Relaxed structures: amorphous Al58Sr22Hf20 oxide

A learned potential made each cell by melting and quenching, and DFT then relaxed it at 0 K.

A cell of the glass, with its volume free (Al24Hf8O61Sr9), relaxed in r2SCAN+rVV10:
102
Lattice="10.8401 0 0 0 10.8401 0 0 0 10.8401" pbc="T T T"
Sr 6.811 5.129 0.229
O 3.069 5.726 0.185
Sr 0.784 6.449 0.302
O 1.394 1.744 0.633
O 9.355 8.478 0.786
O 3.779 1.193 0.931
O 4.675 3.537 0.941
Al 2.856 2.87 0.971
O 9.323 1.137 1.126
Hf 7.304 8.665 1.053
Hf 2.172 10.625 1.104
O 5.602 7.434 1.34
O 10.683 4.369 1.44
O 3.651 9.309 1.445
O 1.112 8.932 1.677
O 7.201 10.432 2.109
Al 10.342 8.488 2.242
O 8.022 5.235 2.428
Al 8.744 0.352 2.565
O 2.753 3.558 2.64
Al 9.779 5.293 2.606
O 3.021 7.123 2.609
Al 4.555 3.725 2.693
O 10.62 6.818 2.672
Al 4.708 6.862 2.758
Sr 0.435 2.366 2.853
O 7.85 7.855 2.945
O 5.403 5.244 2.996
Al 2.429 8.773 3.061
Sr 5.01 10.821 3.1
O 2.131 10.809 3.178
O 9.613 9.774 3.255
Al 7.047 6.342 3.524
O 5.297 2.454 3.628
O 9.115 1.48 3.885
Sr 1.794 5.646 4.019
O 10.247 4.491 4.12
O 5.646 7.502 4.095
Sr 7.646 3.41 4.186
Al 8.326 8.983 4.234
O 1.215 8.568 4.411
O 3.629 9.202 4.477
O 7.194 10.036 4.994
O 7.608 5.762 5.054
O 0.798 1.381 5.283
O 9.323 7.956 5.322
Hf 2.06 10.52 5.332
Al 4.972 2.198 5.366
Al 4.507 7.946 5.386
Al 9.879 1.465 5.493
O 3.713 0.978 5.616
O 3.645 6.423 5.588
Al 0.154 8.314 5.765
O 6.628 1.895 5.885
Al 10.261 4.466 5.873
O 4.392 3.686 6.016
O 9.404 3.012 6.205
O 1.126 4.688 6.221
Al 8.32 6.783 6.263
Al 7.269 0.288 6.354
O 0.387 9.861 6.539
O 9.034 0.49 6.7
Al 4.437 5.292 6.68
Sr 2.32 2.702 6.94
O 9.476 5.642 6.941
O 5.1 8.491 6.949
O 0.995 7.365 7.036
O 5.995 5.807 7.301
O 2.688 9.833 7.258
Al 1.528 5.762 7.601
O 7.946 7.787 7.624
O 6.265 0.08 7.759
Sr 7.408 3.367 7.91
O 3.17 5.192 7.997
Hf 4.507 10.157 8.088
Al 9.992 0.628 8.231
Hf 6.168 7.456 8.449
O 0.715 1.557 8.471
Hf 1.113 9.03 8.467
Al 9.734 5.875 8.697
O 3.755 1.101 8.889
O 0.514 5.137 8.905
O 10.161 9.915 9.025
O 8.898 1.604 9.18
O 5.277 3.748 9.224
O 10.223 7.461 9.275
O 8.627 4.799 9.496
Al 2.059 1.372 9.629
O 2.256 7.854 9.616
O 4.953 8.926 9.589
Al 3.841 4.83 9.655
O 5.024 6.311 9.73
Al 9.008 8.673 9.761
O 1.873 10.44 9.947
O 2.778 3.167 10.01
Sr 10.403 3.193 10.246
O 7.477 7.524 10.15
Hf 4.982 2.104 10.284
O 7.809 9.984 10.315
Al 8.201 0.829 10.603
O 6.799 1.837 10.788
Hf 3.856 7.623 10.828

A cell of the glass, with its volume free (Al24Hf8O61Sr9), relaxed in r2SCAN+rVV10:
102
Lattice="10.9704 0 0 0 10.9704 0 0 0 10.9704" pbc="T T T"
O 10.013 0.016 0.031
Sr 3.745 4.702 0.542
Al 1.723 1.616 0.567
O 8.686 4.743 0.56
Sr 10.682 6.195 0.775
O 6.872 9.651 0.797
Al 2.123 8.355 0.933
Sr 6.655 1.328 0.991
O 0.401 8.586 1.034
Al 8.233 8.58 1.127
O 2.335 6.617 1.299
O 4.361 0.205 1.417
O 8.938 2.178 1.411
O 1.341 0.164 1.495
Al 6.473 6.156 1.475
O 2.591 2.658 1.689
Al 10.785 10.132 1.688
O 7.927 7.064 1.878
O 5.11 7.012 2.219
Al 3.75 1.538 2.398
Hf 8.646 3.911 2.446
O 6.609 4.642 2.426
O 9.131 9.508 2.354
O 2.873 8.879 2.493
O 10.336 4.867 2.785
Sr 5.34 9.36 2.841
O 5.218 2.294 2.979
Hf 3.317 6.839 3.155
O 7.025 0.117 3.342
O 3.841 4.862 3.324
Al 2.042 10.243 3.284
Al 5.334 3.999 3.445
O 0.3 10.154 3.46
O 2.856 0.78 3.711
Sr 1.378 3.749 3.716
O 8.054 2.597 3.873
Al 8.283 9.998 3.857
Sr 9.265 7.065 4.023
O 1.67 6.233 4.175
O 7.22 8.633 4.394
Hf 6.567 1.598 4.574
O 8.414 4.984 4.683
O 4.304 7.824 4.917
O 2.17 9.552 5.032
O 5.807 3.651 5.121
Al 0.239 9.844 5.211
O 9.341 10.26 5.256
O 4.864 0.692 5.44
O 10.634 2.821 5.383
O 2.741 2.974 5.582
O 10.857 8.144 5.588
Al 9.64 4.173 5.718
Al 0.867 6.696 5.65
Hf 2.89 1.104 5.803
Al 7.142 4.539 5.811
Hf 6.226 7.937 6.074
Al 3.039 8.429 6.145
O 0.845 0.348 6.192
O 10.617 5.548 6.169
O 7.239 0.817 6.34
Sr 3.788 5.123 6.408
O 6.441 5.978 6.418
Al 10.807 1.727 6.723
O 2.173 7 6.723
O 8.258 3.589 6.837
O 8.03 8.208 6.959
Hf 8.423 10.198 7.122
Al 5.512 0.597 7.151
O 5.931 9.77 7.207
O 9.367 1.1 7.535
O 3.253 9.474 7.543
O 4.791 7.359 7.559
O 3.802 1.184 7.658
Al 7.957 2.158 7.926
O 0.774 2.313 8.049
Sr 9.828 7.026 8.042
O 6.203 1.885 8.275
O 10.164 9.56 8.269
Al 4.711 8.962 8.416
O 4.945 4.481 8.451
Sr 1.479 10.67 8.631
O 7.982 5.556 8.866
Hf 6.074 6.095 8.909
Hf 4.282 2.647 9.116
O 7.863 10.436 9.214
Al 0.87 3.477 9.318
O 10.635 4.807 9.492
O 6.001 8.107 9.48
O 8.687 2.635 9.599
O 2.57 3.795 9.577
O 5.048 10.429 9.646
Al 8.894 4.426 9.846
Al 9.42 9.81 9.826
Al 6.563 9.612 10.065
O 2.78 1.056 10.233
O 9.05 8.288 10.576
O 2.867 9.186 10.577
O 0.373 2.462 10.783
O 5.861 5.772 10.847
Al 3.752 10.676 10.819
Al 9.708 1.808 10.885
O 5.028 2.674 10.869

A cell of the glass, with its volume free (Al22Hf8O58Sr9), relaxed in r2SCAN+rVV10:
97
Lattice="10.9215 0 0 0 10.9215 0 0 0 10.9215" pbc="T T T"
Hf 5.468 7.488 0.012
Sr 3.431 10.456 0.128
O 10.633 1.737 0.242
O 6.049 3.025 0.313
O 0.709 9.844 0.377
O 3.352 3.533 0.598
Sr 8.777 6.142 0.557
O 7.16 0.363 1.085
Sr 8.419 2.423 1.133
Al 0.681 8.252 1.141
Al 0.31 0.394 1.206
Sr 1.03 3.626 1.26
O 4.449 8.648 1.347
O 6.567 6.83 1.697
O 1.837 1.031 1.767
Hf 4.816 3.141 1.831
O 10.166 7.518 1.92
O 4.448 1.159 2.21
O 9.906 0.204 2.304
O 9.84 4.794 2.283
O 1.615 8.369 2.64
Hf 6.326 0.417 2.811
O 4.512 4.938 2.775
O 1.526 5.588 2.914
Al 10.76 6.165 2.988
O 6.627 2.669 3.057
Al 5.723 6.226 3.124
Al 4.378 8.815 3.059
Al 2.89 0.833 3.165
Sr 8.354 8.382 3.398
O 5.962 9.489 3.509
Al 3.093 5.771 3.669
O 4.265 7.175 3.737
O 3.324 10.084 3.702
O 2.74 2.6 3.86
O 10.375 2.445 3.96
O 7.893 0.113 4.244
Hf 9.866 0.428 4.239
O 1.304 0.489 4.314
O 6.989 6.133 4.329
Hf 1.463 9.261 4.343
O 10.388 9.425 4.436
Al 1.079 2.243 4.455
O 10.023 6.633 4.568
O 5.479 1.019 4.752
Al 6.102 2.634 4.77
Sr 8.986 4.303 4.843
O 4.885 3.812 5.16
O 2.714 5.167 5.358
Al 3.17 3.36 5.534
O 1.994 7.935 5.704
Hf 6.361 10.405 5.798
O 6.45 8.443 5.939
Al 6.756 6.745 5.957
O 1.428 2.809 6.064
O 7.171 3.082 6.072
Al 9.971 7.121 6.291
O 10.469 0.614 6.359
Al 1.984 6.364 6.483
O 8.332 6.532 6.84
O 0.285 5.932 6.887
O 5.495 6.008 6.888
O 3.858 2.522 6.965
O 10.072 8.675 7.093
O 4.909 10.61 7.135
O 7.834 10.718 7.063
Al 0.923 1.472 7.158
O 9.51 3.604 7.176
Hf 5.473 4.019 7.211
Al 9.504 10.336 7.269
O 2.15 0.342 7.666
Sr 4.493 8.247 7.695
Al 3.827 0.932 7.798
Al 7.978 2.958 7.889
O 2.627 6.509 8.073
O 6.321 2.206 8.287
Hf 0 4.461 8.314
O 7.167 4.488 8.277
Al 7.983 5.964 8.544
O 0.418 2.369 8.576
Sr 0.838 9.273 8.851
O 9.868 10.796 8.94
O 4.487 4.006 9.034
O 9.556 5.498 9.269
Sr 7.021 10.913 9.446
O 4.308 1.159 9.521
Al 10.139 1.508 9.513
O 8.607 2.296 9.455
O 2.992 8.698 9.523
Al 5.314 2.588 9.684
O 1.528 4.595 9.745
O 7.109 6.762 9.825
Al 2.458 7.059 9.763
O 5.678 9.033 9.818
Al 3.245 4.562 10.094
O 3.842 6.213 10.527
O 0.985 7.239 10.673

A cell of the glass, with its volume free (Al24Hf8O61Sr9), relaxed in r2SCAN+rVV10:
102
Lattice="11.0444 0 0 0 11.0444 0 0 0 11.0444" pbc="T T T"
Al 7.998 2.907 0.052
O 7.64 7.818 0.057
Al 3.57 6.24 0.234
O 5.968 10.267 0.189
O 1.951 7.038 0.292
O 9.83 2.811 0.499
O 6.759 4.134 0.527
O 10.135 6.768 0.55
O 4.613 7.604 0.678
O 8.761 11.016 0.667
O 2.968 10.063 0.923
O 4.311 2.611 1.109
Al 3.051 3.832 1.164
Al 10.328 10.451 1.172
Hf 8.833 7.745 1.646
O 7.339 1.965 1.707
Al 5.921 3.069 1.659
Hf 4.821 9.22 1.701
O 0.414 0.601 1.779
O 3.629 5.361 1.824
O 1.591 3.384 2.052
Hf 7.304 10.921 2.175
Hf 10.83 2.729 2.256
O 6.879 8.939 2.289
Al 1.867 10.647 2.25
O 5.298 0.109 2.533
Sr 5.807 6.198 2.528
O 9.64 9.505 2.528
O 8.134 6.28 2.669
O 1.259 9.108 2.774
O 9.848 4.25 3.055
O 5.937 3.737 3.272
O 2.702 0.593 3.365
Sr 2.161 6.77 3.388
O 4.33 8.349 3.441
O 10.464 7.185 3.593
Al 10.86 8.895 3.742
Al 9.402 5.795 3.778
Al 4.316 0.42 3.9
O 7.663 0.316 4.048
Sr 8.104 2.774 4.177
O 10.827 2.263 4.367
Sr 2.188 2.627 4.436
Al 5.152 3.635 4.822
O 5.957 6.682 4.811
O 3.704 4.567 4.881
O 4.667 1.879 4.96
Al 5.163 8.32 5.052
O 0.155 9.634 5.261
O 4.373 10.38 5.27
O 8.693 5.591 5.392
O 1.434 6.026 5.631
Al 7.594 10.747 5.699
Al 6.966 5.724 5.831
O 6.58 9.127 5.788
O 6.487 3.985 5.925
Al 10.577 2.098 6.145
O 9.136 1.026 6.152
Al 2.678 5.01 6.247
Al 4.831 0.656 6.36
O 4.039 7.929 6.379
O 8.79 9.644 6.432
Al 10.301 10.542 6.465
O 2.088 3.387 6.697
O 6.499 0.633 6.776
O 0.588 0.841 6.834
Sr 2.299 9.645 6.795
Sr 10.64 5.916 7.149
O 10.163 3.339 7.347
O 3.492 0.805 7.43
O 6.672 6.542 7.406
Hf 7.57 8.445 7.491
Sr 7.626 2.547 7.717
O 3.469 5.507 7.742
Al 2.659 2.292 7.924
Hf 4.567 7.248 8.139
O 10.806 9.968 8.086
O 9.117 7.526 8.379
Al 0.533 0.502 8.694
O 4.092 2.918 8.796
O 6.034 8.591 8.843
O 3.247 8.365 9.048
O 1.285 2.162 9.064
Al 3.804 4.554 9.207
Al 10.124 8.79 9.222
O 9.995 1.119 9.319
O 0.551 7.74 9.291
O 8.279 9.801 9.324
Hf 10.538 3.236 9.414
O 1.931 10.696 9.381
O 8.582 3.803 9.56
O 0.219 5.042 9.55
O 4.811 5.885 9.827
Sr 7.4 5.824 9.877
Al 8.569 0.379 10.001
O 7.318 1.581 10.007
Sr 4.344 0.885 10.284
Al 6.866 9.127 10.292
Hf 1.922 8.994 10.379
Al 0.438 6.458 10.539
O 2.795 4.59 10.632
O 10.841 9.523 10.834

A cell of the glass, with its volume free (Al24Hf8O61Sr9), relaxed in r2SCAN+rVV10:
102
Lattice="11.0681 0 0 0 11.0681 0 0 0 11.0681" pbc="T T T"
O 4.866 0.945 0.047
Hf 6.177 2.966 0.012
Al 0.753 1.639 0.138
Sr 9.685 9.251 0.203
O 3.437 3.023 0.343
Al 3.538 4.768 0.281
Al 0.372 5.961 0.319
O 1.079 8.871 0.303
O 10.289 0.823 0.436
O 10.361 4.611 0.413
O 7.465 8.939 0.948
Sr 7.052 6.461 0.976
Al 2.359 10.786 1.481
Al 5.042 0.861 1.824
O 0.858 2.188 1.814
O 0.167 6.771 1.869
O 3.113 9.27 1.925
O 6.004 2.342 2.03
O 3.544 4.875 2.033
O 5.028 7.273 2.148
O 5.678 10.349 2.255
O 3.358 0.911 2.382
Hf 1.241 8.381 2.373
O 0.961 10.514 2.484
Hf 2.62 3.077 2.621
Al 4.668 8.917 2.586
O 9.416 10.203 2.607
Hf 10.441 0.874 2.708
O 7.613 4.75 2.689
Hf 7.59 9.508 2.868
O 8.89 2.175 2.993
Al 7.342 3.07 2.999
Sr 10.237 4.584 3.035
Al 3.966 6.205 3.053
O 2.491 7.085 3.494
O 7.955 7.778 3.647
O 1.41 3.994 3.761
O 3.775 2.845 4.162
O 4.599 8.996 4.332
O 0.772 8.655 4.428
O 10.93 1.031 4.606
O 6.699 2.955 4.63
Sr 2.814 10.777 4.619
O 4.624 5.973 4.663
O 7.538 10.433 4.784
Sr 7.13 5.648 4.938
O 5.064 0.56 5.062
Al 5.145 2.293 5.054
Al 1.684 7.317 5.109
Sr 9.526 8.85 5.311
O 9.219 4.394 5.408
Al 4.555 7.588 5.373
Sr 8.558 1.857 5.672
O 0.732 6.017 5.723
Sr 2.726 4.204 5.954
Hf 6.057 10.223 6.128
O 6.036 7.974 6.197
Al 0.18 0.967 6.323
O 3.029 7.626 6.279
O 1.828 0.606 6.636
O 4.728 2.904 6.627
Hf 10.303 5.213 6.772
O 9.967 10.948 6.835
O 10.843 2.548 7.003
O 9.376 6.991 7.002
O 4.035 9.931 7.019
O 6.363 0.629 7.523
O 7.718 9.336 7.493
O 6.302 5.624 7.839
Al 2.846 10.977 7.832
Al 5.186 1.859 7.901
Al 3.378 8.424 7.995
O 0.843 4.619 8.15
Hf 6.694 7.537 8.103
Al 9.244 10.023 8.111
O 3.52 4.874 8.375
Al 0.23 3.013 8.618
O 3.741 1.148 8.696
O 9.44 5.221 8.736
O 10.45 8.848 8.716
Al 5.182 4.741 8.825
Al 9.616 7.09 8.844
O 2.164 7.3 8.774
O 5 8.211 8.846
O 2.19 9.671 8.765
Al 2.075 5.582 8.977
O 5.643 3.023 9.126
O 9.761 2.683 9.55
O 8.069 7.525 9.609
Al 1.036 8.481 9.59
O 8.796 10.83 9.553
O 1.373 2.367 9.739
O 10.954 6.966 10.052
Sr 6.401 10.316 10.113
Al 9.225 4.282 10.196
Al 9.047 1.268 10.338
Al 3.315 1.593 10.359
O 5.11 5.061 10.645
O 2.013 5.453 10.79
O 7.46 1.509 10.914
O 7.639 4.251 10.866
O 2.11 0.483 11.046

A cell of the glass, with its volume free (Al22Hf8O57Sr8), relaxed in r2SCAN+rVV10:
95
Lattice="10.7848 0 0 0 10.7848 0 0 0 10.7848" pbc="T T T"
Al 1.95 7.772 0.03
O 5.888 10.124 0.123
O 7.406 2.119 0.285
O 8.915 7.682 0.304
O 5.623 7.264 0.528
O 8.882 10.476 0.467
O 2.422 0.72 0.673
O 4.564 3.557 0.99
Hf 8.794 5.799 1.095
Al 6.217 3.143 1.195
Al 5.585 8.807 1.302
Sr 3.942 5.723 1.439
Al 8.684 8.976 1.411
Hf 7.176 0.547 1.457
O 7.247 4.48 1.827
O 1.88 7.663 1.783
Sr 0.123 0.612 2.051
O 7.102 9.246 2.186
O 10.401 6.156 2.326
O 5.944 1.785 2.418
O 4.295 9.229 2.366
Sr 3.718 0.834 2.662
O 9.659 8.92 2.843
O 8.058 6.643 2.909
O 8.388 0.657 3.043
O 2.077 4.861 2.987
Al 2.799 8.636 2.97
Al 1.279 6.429 3.053
Al 6.846 5.427 3.312
O 5.254 6.041 3.385
Al 9.601 7.254 3.633
O 1.793 9.926 3.593
O 0.591 2.221 3.932
O 2.889 7.236 4.014
Hf 8.327 9.838 4.327
Hf 2.06 3.461 4.396
O 3.576 2.315 4.531
O 0.415 7.09 4.455
O 7.055 4.515 4.748
Sr 6.536 2.012 4.818
Al 4.303 6.504 4.757
O 8.897 8.01 5.187
O 6.515 10.17 5.163
O 9.532 0.049 5.417
Al 1.803 9.835 5.356
O 3.525 9.948 5.697
Hf 10.423 1.785 5.807
O 5.106 7.68 5.773
O 8.678 2.687 5.856
O 3.908 5.167 5.872
O 9.626 5.418 5.889
Al 8.29 4.355 5.965
Al 5.15 9.425 5.982
O 1.214 0.489 6.143
O 1.22 3.402 6.235
Hf 10.607 7.052 6.427
O 0.952 8.864 6.665
Sr 7.26 7.303 6.887
Sr 3.276 1.341 6.976
O 5.506 2.423 7.023
Hf 5.062 4.465 7.408
O 7.257 4.805 7.355
Al 1.785 4.378 7.548
O 1.284 6.089 7.646
Al 0.501 10.448 7.731
O 10.326 1.266 7.848
O 5.279 9.535 7.757
Sr 3.304 7.878 7.926
O 9.425 7.219 8.014
O 3.325 3.774 8.1
O 5.301 6.248 8.501
O 1.973 10.719 8.629
Al 5.791 1.821 8.705
O 7.139 0.617 8.801
O 9.912 9.871 8.874
O 8.848 3.134 9.006
O 0.922 4.03 9.04
Al 7.518 4.233 9.017
O 7.239 8.337 9.192
Al 6.292 9.85 9.155
O 4.32 1.049 9.337
O 5.953 3.491 9.262
Al 9.534 8.22 9.431
Hf 9.116 0.96 9.482
Al 0.781 5.867 9.54
Al 6.366 6.871 9.801
Al 10.301 3.473 9.895
O 0.441 7.647 9.89
Al 3.021 10.673 10.02
O 7.584 5.604 10.103
O 3.139 8.906 10.244
O 2.366 6.102 10.317
Sr 2.853 2.912 10.368
O 10.236 5.084 10.626
O 10.443 1.959 10.719
